Relaxed structures from a DFT study of these cases:
- an O vacancy with 2 N in place of 2 O beside it near the interface of amorphous Al2O3 on amorphous InGaZnO4
- an O vacancy near the interface of amorphous Al2O3 on amorphous InGaZnO4

They can include metastable forms and reference structures, such as a clean host or a free molecule. Learned potentials proposed many of the starting structures, and made any amorphous part.

A periodic cell (Al52Ga20In20N2O155Zn20, charge +3, net moment 1 μB), relaxed in r2SCAN:
269
Lattice="11 0 0 0 11 0 0 0 25.6374" pbc="T T T"
O 7.553 9.436 0.249
Ga 8.282 3.741 0.338
O 0.267 9.873 0.267
In 2.559 3.909 0.531
O 5.652 7.108 0.613
Zn 3.561 0.506 0.727
Zn 6.998 0.228 0.754
Ga 5.674 5.244 1.107
O 8.941 5.325 1.086
In 3.547 7.461 1.128
In 9.399 9.057 1.075
O 5.876 3.202 1.194
In 10.935 6.104 1.178
O 1.369 7.683 1.168
O 3.824 5.33 1.373
O 9.082 2.652 1.613
Zn 10.985 2.871 1.64
O 3.338 9.769 1.624
O 0.397 0.953 1.749
O 3.096 2.173 1.674
Zn 1.459 9.612 1.87
O 0.924 4.452 2.185
O 5.823 0.284 2.392
O 8.754 10.616 2.436
Ga 5.778 2.115 2.61
O 9.62 7.522 2.554
O 6.38 5.534 2.89
Zn 8.428 5.809 2.95
Ga 10.337 0.289 3.084
O 4.289 7.663 3.121
Ga 2.825 2.016 3.469
Zn 8.847 2.872 3.515
O 0.368 9.718 3.506
In 4.253 9.857 3.524
O 1.03 6.702 3.737
O 7.139 2.127 3.865
O 4.575 2.701 3.92
Zn 4.94 4.707 3.974
Ga 1.313 4.863 3.992
Ga 10.711 7.968 3.99
In 7.342 10.921 4.138
O 2.9 0.356 4.192
O 9.364 4.559 4.236
Zn 2.847 7.115 4.307
In 6.026 7.312 4.322
O 1.604 3.005 4.372
O 10.087 1.467 4.475
O 6.008 9.373 4.492
O 3.179 5.188 4.611
O 7.918 6.891 5.034
Zn 1.575 10.189 5.042
O 2.937 8.833 5.147
Ga 5.69 2.432 5.52
O 8.75 10.063 5.456
O 6.139 4.263 5.58
Zn 0.128 2.94 5.675
O 10.636 8.134 5.794
O 6.536 0.886 5.94
O 0.828 4.911 5.934
In 8.348 4.998 5.962
O 5.033 6.829 6.157
In 2.771 4.089 6.44
In 9.741 0.558 6.454
O 4.122 2.376 6.624
In 8.644 8.257 6.597
O 0.796 10.774 6.73
Zn 0.287 6.552 6.75
O 9.698 2.656 7.011
In 3.855 8.309 6.961
Zn 2.714 0.943 7.109
O 1.485 2.538 7.199
Zn 5.68 5.379 7.317
O 4.102 10.412 7.334
O 9.4 6.31 7.407
O 1.725 7.707 7.62
In 6.316 10.832 7.67
O 7.428 4.456 7.775
O 7.017 8.831 7.8
Ga 0.782 9.316 7.885
O 8.415 0.427 8.113
O 4.018 4.556 8.094
In 8.074 2.551 8.496
O 6.068 1.898 8.636
Ga 4.394 2.706 8.567
O 10.084 9.064 8.619
In 0.227 3.068 8.804
Zn 8.52 5.536 9.023
O 3.295 1.187 9.149
O 4.171 8.341 9.085
O 5.922 6.13 9.184
Ga 3.838 10.243 9.245
O 1.91 9.784 9.355
O 10.908 1.171 9.614
O 9.4 3.827 9.626
Zn 2.205 7.652 9.584
In 6.297 8.179 9.653
O 5.669 10.42 9.81
In 9.337 10.912 9.944
O 1.699 3.917 9.992
Zn 1.604 0.528 10.149
Ga 9.963 7.92 10.133
Ga 4.605 5.288 10.164
O 8.292 7.082 10.218
O 4.534 3.424 10.379
O 0.462 6.942 10.376
Zn 6.1 1.286 10.544
O 8.052 1.493 10.573
O 3.163 6.413 10.722
Ga 2.878 2.997 11.161
O 9.765 9.393 11.294
In 1.221 5.362 11.568
O 2.174 1.417 11.731
In 9.188 2.832 11.672
O 3.389 9.403 11.8
O 5.434 5.929 11.879
Zn 7.54 6.271 11.945
Ga 4.216 7.536 11.9
O 5.889 8.502 11.899
O 5.228 1.283 12.232
O 10.953 3.704 12.173
O 8.199 4.555 12.398
Zn 4.999 10.382 12.365
O 2.854 4.25 12.507
O 10.132 1.145 12.815
Ga 0.958 1.308 13.088
Ga 9.816 8.946 13.086
O 8.319 7.764 13.176
Zn 4.388 4.946 13.32
Ga 2.287 9.143 13.287
O 3.265 7.356 13.442
O 0.565 8.27 13.4
Ga 5.953 2.118 13.658
O 0.656 5.582 13.668
Ga 6.708 8.486 13.67
O 7.81 2.254 13.811
Al 0.009 3.999 13.916
O 1.5 10.761 13.916
O 5.907 3.941 13.992
O 6.305 10.245 14.001
Al 7.817 4.099 14.055
O 0.994 2.617 14.369
Al 0.698 6.983 14.638
O 9.516 9.939 14.591
In 9.326 1.07 14.796
O 9.509 3.912 14.921
O 7.52 5.616 14.989
O 5.738 7.659 15.09
O 3.122 9.239 15.065
Al 3.688 7.521 15.246
O 5.329 1.489 15.316
O 4.161 5.711 15.276
O 10.242 7.23 15.589
Al 1.951 10.43 15.64
Al 6.217 10.985 15.604
Al 5.864 5.618 15.715
O 2.025 6.785 15.743
O 3.099 3.41 15.84
Al 8.676 6.493 16.015
Al 9.867 8.96 16.029
Al 1.453 2.535 16.112
Al 2.546 5.079 16.095
O 7.834 0.396 16.213
O 2.269 0.992 16.289
Al 4.613 2.739 16.401
O 0.768 4.278 16.431
O 8.212 8.25 16.371
O 0.504 9.626 16.415
O 10.532 1.889 16.485
Al 9.952 3.618 16.73
O 5.756 4.084 16.728
O 5.554 9.806 16.73
Al 6.46 8.233 16.765
O 6.553 6.457 17.227
O 4.054 7.703 17.251
N 8.851 5.196 17.382
O 8.038 2.858 17.51
O 2.769 10.173 17.698
Al 7.939 1.144 17.811
Al 7.145 4.337 17.774
Al 4.239 9.345 17.804
O 4.37 1.88 17.909
O 2.731 5.225 17.877
Al 2.685 1.029 18.142
O 1.617 2.506 18.097
Al 1.062 9.553 18.125
Al 2.943 6.873 18.356
Al 1.305 4.271 18.507
O 6.527 0.464 18.648
O 10.424 3.457 18.551
O 6.702 8.484 18.634
O 10.291 9.02 18.632
Al 10.939 1.734 18.684
O 1.569 7.933 18.684
O 9.358 0.735 18.775
O 0.9 0.164 18.882
O 0.305 5.729 18.943
Al 7.316 6.858 18.864
Al 9.716 4.986 19.167
O 9.026 6.729 19.199
Al 10.853 7.413 19.286
Al 5.159 1.423 19.459
N 6.691 5.185 19.476
O 4.541 9.337 19.63
Al 6.408 9.947 19.702
Al 9.497 10.224 19.686
O 3.394 0.907 19.888
O 3.854 6.608 19.953
O 1.988 4.182 20.289
O 0.45 1.889 20.491
O 6.101 2.6 20.485
O 7.98 10 20.5
Al 0.927 0.178 20.782
Al 4.719 7.924 20.799
O 5.579 0.194 20.876
O 9.673 4.684 20.904
O 2.062 9.773 20.877
Al 6.056 4.289 20.989
Al 3.022 5.414 21.027
O 0.047 7.472 21.037
Al 3.74 10.529 20.975
O 10.406 10.346 21.142
Al 1.333 3.005 21.448
O 6.29 8.379 21.402
O 4.391 4.444 21.66
Al 0.049 5.77 21.812
Al 1.615 8.2 21.812
Al 6.63 1.474 21.892
O 1.864 6.29 22.021
O 3.559 8.287 22.061
Al 7.556 9.434 22.129
O 8.261 2.259 22.302
O 7.154 4.804 22.322
Al 8.863 4.17 22.414
O 2.652 2.423 22.542
O 0.968 0.42 22.594
O 0.448 4.018 22.586
O 3.861 10.944 22.787
Al 10.564 10.204 22.932
Al 4.118 3.268 22.99
O 9.037 9.005 23.012
O 6.912 10.925 22.979
O 5.613 2.327 23.128
O 9.754 5.901 23.068
O 0.742 8.82 23.31
Al 2.435 0.816 23.36
O 4.973 6.352 23.492
Al 6.537 5.722 23.738
Al 4.109 7.824 23.673
Al 9.254 7.404 23.799
Al 5.315 10.756 23.809
Al 8.768 1.737 23.932
O 9.988 0.485 24.243
O 9.34 3.529 24.199
O 7.542 7.122 24.203
Al 0.133 3.915 24.311
O 5.329 9.038 24.252
O 4.068 3.412 24.733
O 2.798 7.958 24.793
O 2.155 0.482 25.019
Al 5.734 2.591 25.053
O 6.678 4.557 25.094
Al 1.026 8.351 25.053
O 7.517 1.917 25.191
O 1.006 5.13 25.207
O 10.252 7.616 25.248
Al 6.544 8.185 25.235
O 5.216 0.761 25.273
O 0.598 2.547 25.324
Al 0.446 0.707 25.537

A periodic cell (Al52Ga20In20N2O155Zn20, charge +3, net moment 1 μB), relaxed in r2SCAN:
269
Lattice="11 0 0 0 11 0 0 0 25.6374" pbc="T T T"
O 7.572 9.495 0.244
O 0.272 9.898 0.242
Ga 8.297 3.758 0.328
In 2.558 3.95 0.566
Zn 6.975 0.263 0.744
Zn 3.558 0.542 0.718
O 5.69 7.17 0.664
Ga 5.681 5.289 1.132
O 8.972 5.323 1.12
In 3.572 7.514 1.108
In 9.41 9.088 1.063
O 5.85 3.224 1.213
In 10.956 6.137 1.184
O 1.392 7.713 1.151
O 3.831 5.383 1.377
O 9.095 2.695 1.634
Zn 0.006 2.877 1.646
O 3.34 9.811 1.629
O 0.392 0.956 1.743
O 3.076 2.191 1.688
Zn 1.458 9.643 1.851
O 0.931 4.467 2.193
O 5.821 0.3 2.393
O 9.629 7.548 2.545
O 8.764 10.631 2.45
Ga 5.778 2.13 2.616
O 6.385 5.554 2.909
Zn 8.438 5.836 2.971
Ga 10.346 0.301 3.094
O 4.288 7.695 3.119
Ga 2.829 2.027 3.483
Zn 8.85 2.881 3.536
O 0.38 9.731 3.503
In 4.252 9.88 3.53
O 1.022 6.711 3.726
O 7.143 2.133 3.865
O 4.577 2.712 3.929
Zn 4.943 4.72 3.989
Ga 1.312 4.874 4.001
Ga 10.713 7.987 3.987
In 7.349 10.931 4.137
O 2.908 0.375 4.227
O 9.365 4.567 4.251
Zn 2.843 7.128 4.281
In 6.024 7.334 4.315
O 1.605 3.016 4.379
O 10.091 1.476 4.488
O 6.006 9.394 4.504
O 3.177 5.203 4.616
O 7.925 6.903 5.013
Zn 1.573 10.195 5.046
O 2.93 8.837 5.146
Ga 5.7 2.441 5.522
O 8.752 10.07 5.462
O 6.144 4.269 5.576
Zn 0.127 2.942 5.679
O 10.637 8.141 5.793
O 6.557 0.903 5.949
O 0.825 4.915 5.94
In 8.321 5.008 5.962
O 5.044 6.837 6.152
In 2.769 4.092 6.442
In 9.742 0.556 6.471
O 4.128 2.382 6.623
In 8.642 8.261 6.588
O 0.795 10.774 6.735
Zn 0.276 6.554 6.75
O 9.707 2.648 7.029
In 3.85 8.306 6.95
Zn 2.727 0.941 7.093
O 1.491 2.534 7.197
Zn 5.669 5.386 7.324
O 4.112 10.408 7.335
O 9.386 6.319 7.405
O 1.72 7.703 7.617
In 6.319 10.825 7.665
O 7.421 4.444 7.778
O 7.015 8.826 7.793
Ga 0.777 9.311 7.882
O 8.411 0.421 8.131
O 4.012 4.554 8.103
In 8.066 2.547 8.496
O 6.062 1.88 8.638
Ga 4.395 2.702 8.561
O 10.081 9.07 8.625
In 0.216 3.061 8.793
Zn 8.508 5.531 9.017
O 3.3 1.179 9.141
O 4.165 8.329 9.074
O 5.92 6.123 9.204
Ga 3.839 10.232 9.246
O 1.91 9.778 9.349
O 10.898 1.164 9.607
O 9.392 3.828 9.63
Zn 2.204 7.655 9.58
In 6.287 8.168 9.639
O 5.67 10.393 9.827
O 1.698 3.906 9.975
In 9.325 10.918 9.971
Zn 1.602 0.532 10.114
Ga 9.945 7.911 10.118
Ga 4.595 5.278 10.163
O 8.276 7.071 10.218
O 4.54 3.409 10.377
O 0.452 6.944 10.361
Zn 6.09 1.282 10.539
O 8.04 1.508 10.584
O 3.152 6.407 10.722
Ga 2.877 2.986 11.143
O 9.675 9.358 11.302
In 1.226 5.358 11.534
O 2.175 1.405 11.704
In 9.175 2.86 11.666
O 3.402 9.383 11.771
O 5.404 5.91 11.899
Zn 7.476 6.257 11.906
Ga 4.206 7.507 11.921
O 5.9 8.461 11.948
O 5.244 1.224 12.237
O 10.934 3.733 12.155
Zn 5.037 10.329 12.334
O 8.183 4.583 12.439
O 2.854 4.237 12.488
O 10.126 1.142 12.774
Ga 0.948 1.313 13.048
Ga 9.787 8.885 13.08
Zn 4.393 4.884 13.338
O 8.306 7.66 13.26
O 0.567 8.284 13.341
Ga 2.291 9.174 13.256
O 3.235 7.388 13.459
O 0.713 5.588 13.642
Ga 5.961 2.057 13.661
Ga 6.712 8.448 13.72
O 7.827 2.228 13.834
O 5.906 3.87 13.936
Al 0.023 4.023 13.896
O 1.5 10.777 13.896
O 6.29 10.196 14.043
Al 7.777 4.059 14.058
O 1.012 2.631 14.312
Al 0.728 7.008 14.574
O 9.494 9.903 14.565
In 9.333 1.019 14.763
O 9.515 4.009 14.892
O 3.12 9.264 15.056
O 5.791 7.595 15.196
O 5.349 1.484 15.35
O 7.439 5.395 15.316
O 4.087 5.731 15.251
Al 3.604 7.544 15.275
O 10.281 7.257 15.527
Al 1.954 10.455 15.619
Al 6.208 10.962 15.636
O 3.078 3.417 15.793
O 1.977 6.805 15.759
Al 5.705 5.8 15.877
Al 8.776 6.481 15.991
Al 9.875 8.971 16.028
Al 1.449 2.519 16.063
Al 2.479 5.071 16.068
O 7.85 0.326 16.211
O 2.303 1.002 16.276
O 8.242 8.191 16.337
O 10.571 1.867 16.369
Al 4.578 2.757 16.391
O 0.745 4.261 16.367
O 0.492 9.676 16.378
Al 9.987 3.567 16.673
O 5.657 4.144 16.751
O 5.55 9.78 16.755
Al 6.553 8.272 16.857
Al 7.332 4.416 17.096
O 8.13 2.876 17.164
O 3.999 7.689 17.251
N 8.949 5.271 17.42
O 6.536 6.441 17.433
Al 7.952 1.198 17.746
O 2.763 10.173 17.699
O 2.683 5.213 17.838
Al 4.23 9.329 17.835
O 4.328 1.938 17.913
Al 2.696 1.034 18.138
O 1.596 2.504 18.085
Al 1.031 9.577 18.084
Al 2.83 6.873 18.33
O 10.4 3.443 18.517
Al 1.302 4.266 18.531
O 6.536 0.612 18.634
O 1.464 7.949 18.586
O 6.869 8.645 18.633
O 10.219 9.043 18.571
O 9.368 0.81 18.728
Al 10.962 1.75 18.732
O 0.886 0.161 18.877
O 0.297 5.734 18.953
Al 7.245 6.98 19.043
Al 9.717 4.981 19.163
O 8.963 6.699 19.252
Al 10.808 7.434 19.261
Al 5.155 1.56 19.462
O 4.621 9.341 19.625
Al 9.508 10.291 19.652
Al 6.426 10.05 19.754
O 3.392 0.89 19.881
O 3.585 6.675 19.938
O 1.94 4.179 20.305
N 6.081 6.223 20.274
O 0.463 1.877 20.505
O 6.054 2.88 20.451
O 8.015 10.204 20.521
Al 0.981 0.157 20.766
Al 4.893 7.741 20.778
O 5.611 0.387 20.864
O 9.659 4.688 20.9
O 2.103 9.742 20.86
Al 3.788 10.477 20.943
Al 2.915 5.461 21.045
O 0.05 7.488 21.002
Al 5.924 4.55 21.113
O 10.45 10.332 21.099
O 6.28 8.697 21.44
Al 1.312 3.002 21.482
O 4.256 4.535 21.771
Al 0.012 5.797 21.808
Al 1.655 8.18 21.794
Al 6.611 1.646 21.867
O 3.638 8.216 22.01
O 1.791 6.294 22.096
Al 7.605 9.617 22.145
O 8.259 2.346 22.287
Al 8.852 4.2 22.422
O 7.152 4.849 22.396
O 1.002 0.4 22.573
O 2.634 2.423 22.57
O 0.406 4.014 22.598
O 3.894 10.931 22.758
Al 10.595 10.216 22.9
O 6.962 0.09 23.012
Al 4.06 3.319 23.041
O 9.055 9.072 23.014
O 5.591 2.43 23.136
O 9.727 5.942 23.054
Al 2.465 0.795 23.341
O 0.756 8.819 23.286
O 5.033 6.419 23.581
Al 4.149 7.888 23.653
Al 6.584 5.776 23.812
Al 9.271 7.459 23.79
Al 5.35 10.811 23.79
Al 8.729 1.738 23.908
O 9.996 0.525 24.204
O 9.328 3.554 24.22
Al 0.124 3.923 24.326
O 7.585 7.171 24.258
O 5.361 9.104 24.265
O 4.048 3.445 24.778
O 2.829 8.024 24.777
O 2.161 0.498 25.003
Al 1.047 8.374 25.031
Al 5.719 2.637 25.072
O 7.514 1.964 25.206
O 6.692 4.604 25.155
O 1 5.143 25.217
O 10.271 7.64 25.244
Al 6.557 8.236 25.249
O 5.21 0.809 25.26
O 0.594 2.561 25.338
Al 0.447 0.729 25.515

A periodic cell (Al52Ga20In20N2O155Zn20, charge +4), relaxed in r2SCAN:
269
Lattice="11 0 0 0 11 0 0 0 25.6374" pbc="T T T"
O 7.61 9.465 0.183
O 0.217 9.881 0.278
Ga 8.33 3.788 0.351
In 2.619 3.971 0.508
O 5.694 7.165 0.622
Zn 3.54 0.522 0.708
Zn 7.091 0.235 0.821
Ga 5.705 5.282 1.128
O 9.018 5.364 1.088
In 10.994 6.107 1.07
In 3.575 7.513 1.102
O 1.371 7.712 1.114
In 9.403 9.031 1.059
O 5.966 3.202 1.245
O 3.854 5.392 1.386
O 3.084 2.2 1.632
O 9.134 2.706 1.625
Zn 0.045 2.885 1.604
O 3.332 9.783 1.599
O 0.407 0.96 1.724
Zn 1.457 9.629 1.875
O 0.99 4.483 2.103
O 5.845 0.271 2.41
O 8.741 10.642 2.396
O 9.642 7.539 2.522
Ga 5.814 2.102 2.636
O 6.413 5.558 2.901
Zn 8.475 5.829 2.954
Ga 10.332 0.307 3.058
O 4.31 7.692 3.103
Ga 2.83 2.03 3.434
Zn 8.862 2.877 3.525
O 0.356 9.73 3.489
In 4.272 9.871 3.511
O 1.053 6.711 3.69
O 7.171 2.111 3.887
O 4.582 2.695 3.911
Ga 1.341 4.874 3.942
Zn 4.974 4.702 3.981
Ga 10.731 7.968 3.969
O 2.894 0.361 4.139
O 9.38 4.564 4.241
In 7.357 10.915 4.162
O 1.575 3.012 4.301
Zn 2.871 7.116 4.275
In 6.042 7.319 4.323
O 10.093 1.462 4.468
O 6.013 9.374 4.509
O 3.197 5.184 4.581
O 7.938 6.894 5.03
Zn 1.582 10.2 5.015
O 2.935 8.836 5.12
Ga 5.677 2.421 5.533
O 8.772 10.064 5.465
Zn 0.119 2.966 5.644
O 6.144 4.244 5.587
O 10.645 8.118 5.773
O 6.511 0.87 5.942
O 0.845 4.919 5.891
In 8.334 4.992 5.96
O 5.036 6.814 6.148
In 2.773 4.096 6.421
In 9.761 0.566 6.463
O 4.1 2.364 6.612
In 8.66 8.256 6.606
Zn 0.289 6.539 6.734
O 0.818 10.769 6.715
In 3.85 8.296 6.934
O 9.69 2.669 6.999
Zn 2.693 0.937 7.098
O 1.47 2.551 7.169
Zn 5.665 5.374 7.34
O 4.099 10.39 7.324
O 9.412 6.293 7.404
O 1.732 7.691 7.598
In 6.31 10.812 7.669
O 7.427 4.457 7.785
O 7.017 8.813 7.805
Ga 0.787 9.301 7.862
O 8.402 0.426 8.102
O 3.999 4.536 8.09
In 8.057 2.546 8.499
O 6.046 1.885 8.635
Ga 4.369 2.693 8.565
O 10.077 9.044 8.567
In 0.205 3.052 8.777
Zn 8.531 5.516 9.026
O 3.274 1.164 9.118
O 4.15 8.311 9.072
O 5.899 6.105 9.221
Ga 3.822 10.222 9.228
O 1.902 9.755 9.345
O 10.9 1.127 9.523
O 9.398 3.808 9.646
Zn 2.213 7.622 9.567
In 6.283 8.153 9.651
O 5.647 10.388 9.811
In 9.315 10.913 9.937
O 1.652 3.863 10.029
Zn 1.587 0.517 10.103
Ga 9.961 7.903 10.084
Ga 4.601 5.258 10.213
O 8.29 7.065 10.207
O 0.455 6.907 10.309
O 4.499 3.394 10.386
Zn 6.079 1.267 10.537
O 8.03 1.492 10.561
O 3.142 6.388 10.735
Ga 2.859 2.966 11.197
O 9.748 9.37 11.248
In 1.173 5.33 11.546
O 2.154 1.364 11.703
In 9.145 2.819 11.71
O 3.383 9.351 11.81
O 5.397 5.886 11.929
Zn 7.52 6.293 11.947
Ga 4.2 7.499 11.927
O 5.884 8.45 11.925
O 5.186 1.229 12.213
O 10.905 3.678 12.269
O 8.14 4.562 12.385
Zn 5.001 10.328 12.353
O 2.823 4.231 12.532
O 10.105 1.087 12.756
Ga 0.932 1.207 13.047
Ga 9.799 8.942 13.041
O 8.297 7.766 13.18
O 0.56 8.274 13.331
Ga 2.292 9.12 13.301
Zn 4.343 4.932 13.396
O 3.27 7.325 13.483
Ga 5.909 2.065 13.638
O 0.585 5.603 13.563
O 7.767 2.217 13.712
Ga 6.683 8.447 13.723
O 1.483 10.704 13.934
O 5.862 3.881 13.987
Al 7.754 4.083 14.045
O 6.25 10.2 14.036
Al 0.091 3.994 14.079
O 0.996 2.478 14.323
O 9.498 9.972 14.527
Al 0.683 6.98 14.556
In 9.295 1.117 14.763
O 9.433 3.786 14.845
O 7.469 5.609 15
O 3.089 9.204 15.112
O 5.738 7.627 15.189
O 5.325 1.478 15.328
Al 3.636 7.485 15.3
O 4.13 5.695 15.368
O 10.212 7.262 15.455
Al 6.19 10.961 15.631
O 1.961 6.766 15.718
Al 1.904 10.394 15.672
Al 5.843 5.673 15.816
O 3.098 3.425 15.879
Al 9.835 8.966 15.929
O 0.687 4.283 15.954
Al 8.704 6.48 15.972
Al 1.465 2.522 16.065
Al 2.414 5.058 16.129
O 7.828 0.388 16.195
O 2.253 0.962 16.291
Al 4.639 2.767 16.404
O 8.225 8.241 16.38
O 10.548 1.933 16.541
O 0.422 9.619 16.462
Al 9.886 3.692 16.662
O 5.796 4.096 16.78
Al 6.501 8.224 16.845
O 5.545 9.772 16.782
N 8.939 5.262 17.308
O 3.945 7.654 17.305
O 8.112 2.861 17.438
O 6.546 6.441 17.372
Al 7.285 4.377 17.721
O 2.705 10.13 17.727
Al 7.938 1.173 17.78
Al 4.183 9.312 17.796
O 4.365 1.872 17.889
O 1.652 2.571 18.014
O 2.351 5.247 17.953
Al 2.665 1.043 18.121
Al 0.986 9.569 18.178
O 10.569 3.678 18.441
Al 2.828 6.854 18.418
Al 10.907 1.816 18.507
O 6.532 0.508 18.634
O 1.416 7.865 18.727
O 6.774 8.493 18.685
O 0.908 0.256 18.828
O 9.345 0.831 18.778
Al 1.331 4.105 18.927
Al 7.473 6.883 18.924
O 10.327 9.168 18.884
Al 9.665 5.128 19.045
O 9.156 6.896 19.348
Al 5.151 1.464 19.446
N 7.156 5.077 19.605
Al 10.8 7.567 19.573
O 4.542 9.367 19.603
Al 6.415 9.996 19.662
Al 9.487 10.406 19.795
O 3.375 0.982 19.892
O 0.207 5.605 19.883
O 3.829 6.617 19.965
O 0.427 2.118 20.269
O 8.467 4.465 20.254
O 6.085 2.607 20.503
O 2.212 4.036 20.483
O 7.959 10.085 20.54
Al 0.956 0.392 20.685
Al 4.711 7.97 20.756
O 5.565 0.207 20.863
O 2.053 9.939 20.91
Al 6.197 4.288 21.005
Al 3.747 10.63 21
Al 3.128 5.399 21.124
O 10.425 10.64 21.239
O 0.169 7.737 21.279
O 6.279 8.356 21.411
Al 1.335 2.848 21.599
O 4.569 4.55 21.699
Al 0.272 5.905 21.719
Al 6.625 1.5 21.898
Al 1.705 8.44 21.901
O 1.984 6.307 22.103
O 3.591 8.399 22.055
Al 7.484 9.454 22.121
O 1.199 1.083 22.313
O 8.284 2.292 22.281
Al 8.833 4.185 22.342
O 0.162 4.002 22.394
O 7.139 4.79 22.446
O 9.657 5.926 22.619
O 3.879 0.093 22.803
O 2.702 2.814 22.868
O 9.007 8.99 22.935
Al 10.406 10.176 22.933
O 6.907 10.958 22.978
Al 4.277 3.473 23.104
O 5.662 2.361 23.182
Al 2.53 1.073 23.394
O 0.841 9.167 23.352
O 4.968 6.379 23.581
Al 9.254 7.346 23.631
Al 4.134 7.872 23.666
Al 6.538 5.74 23.806
Al 5.322 10.819 23.833
Al 8.796 1.792 23.915
O 10.037 0.512 24.137
O 9.323 3.607 24.189
Al 0.137 3.867 24.213
O 7.581 7.131 24.182
O 5.356 9.082 24.233
O 2.798 8.015 24.751
O 4.252 3.547 24.851
O 2.132 0.482 24.963
O 10.339 7.569 25.029
Al 1.04 8.435 25.022
Al 5.802 2.578 25.126
O 1.039 5.084 25.079
O 7.58 1.911 25.209
O 6.748 4.631 25.189
Al 6.577 8.214 25.21
O 5.231 0.786 25.315
O 0.536 2.516 25.256
Al 0.442 0.704 25.514
